Relaxed crystal structures

Sn12Ge4Si (Fd-3m), relaxed in r2SCAN:
{"group": "Fd-3m", "origin": 2, "cell": {"a": 16.939}, "sites": [["Si", "8a", 0.125, 0.125, 0.125], ["Ge", "32e", 0.2095, 0.2095, 0.2095], ["Sn", "96g", 0.1833, 0.1833, 0.3626]]}

Cs2SnTe3 (C2/m), relaxed in r2SCAN:
{"group": "C2/m", "cell": {"a": 15.7, "b": 8.044, "c": 11.316, "beta": 123.78}, "sites": [["Cs", "4i", 0.1893, 0, 0.8228], ["Cs", "4i", 0.4087, 0, 0.6264], ["Sn", "4i", 0.1211, 0, 0.1888], ["Te", "4i", 0.3074, 0, 0.2283], ["Te", "4i", 0.1102, 0, 0.4188], ["Te", "4g", 0, 0.2604, 0]]}

BeSnAs2 (Pna21), relaxed in r2SCAN:
{"group": "Pna2_1", "cell": {"a": 6.87, "b": 7.913, "c": 6.551}, "sites": [["Be", "4a", 0.0813, 0.1253, 0], ["Sn", "4a", 0.0872, 0.6238, 0.0015], ["As", "4a", 0.0628, 0.1, 0.3478], ["As", "4a", 0.1035, 0.6508, 0.4012]]}

Be2SnSiAs4 (Pc), relaxed in r2SCAN:
{"group": "Pn", "cell": {"a": 7.712, "b": 6.685, "c": 6.382, "beta": 89.89}, "sites": [["Be", "2a", 0.125, 0.8271, 0], ["Be", "2a", 0.3749, 0.3404, -0.0004], ["Sn", "2a", 0.6269, 0.8344, 0.002], ["Si", "2a", 0.8768, 0.3346, -0.0003], ["As", "2a", 0.1189, 0.8015, 0.3568], ["As", "2a", 0.4021, 0.3413, 0.3563], ["As", "2a", 0.6333, 0.8439, 0.4115], ["As", "2a", 0.8503, 0.3462, 0.3711]]}

Be2SnSiAs4 (P21), relaxed in r2SCAN:
{"group": "P2_1", "cell": {"a": 7.722, "b": 6.369, "c": 6.689, "beta": 90.14}, "sites": [["Be", "2a", 0.1191, 0, 0.0893], ["Be", "2a", 0.3691, 0.0023, 0.5792], ["Sn", "2a", 0.631, 0.0053, 0.087], ["Si", "2a", 0.8809, -0.0029, 0.5838], ["As", "2a", 0.0971, 0.3563, 0.0912], ["As", "2a", 0.381, 0.3598, 0.5489], ["As", "2a", 0.6533, 0.4117, 0.0973], ["As", "2a", 0.8695, 0.3753, 0.5917]]}

Be2SnSiAs4 (Pc), relaxed in r2SCAN:
{"group": "Pn", "cell": {"a": 7.714, "b": 13.375, "c": 6.384, "beta": 89.99}, "sites": [["Be", "2a", 0.1304, 0.9177, 0.0001], ["Be", "2a", 0.3804, 0.1704, 0.0017], ["Be", "2a", 0.125, 0.417, 0], ["Be", "2a", 0.3746, 0.6633, -0.0021], ["Sn", "2a", 0.6236, 0.9196, 0.0016], ["Sn", "2a", 0.8799, 0.664, 0.0031], ["Si", "2a", 0.8744, 0.1718, -0.0004], ["Si", "2a", 0.6288, 0.4159, 0.0008], ["As", "2a", 0.1196, 0.8994, 0.3548], ["As", "2a", 0.403, 0.1572, 0.3524], ["As", "2a", 0.6346, 0.9156, 0.4099], ["As", "2a", 0.852, 0.1768, 0.3724], ["As", "2a", 0.1027, 0.4213, 0.3577], ["As", "2a", 0.385, 0.6623, 0.3613], ["As", "2a", 0.653, 0.428, 0.3723], ["As", "2a", 0.8685, 0.6685, 0.4116]]}
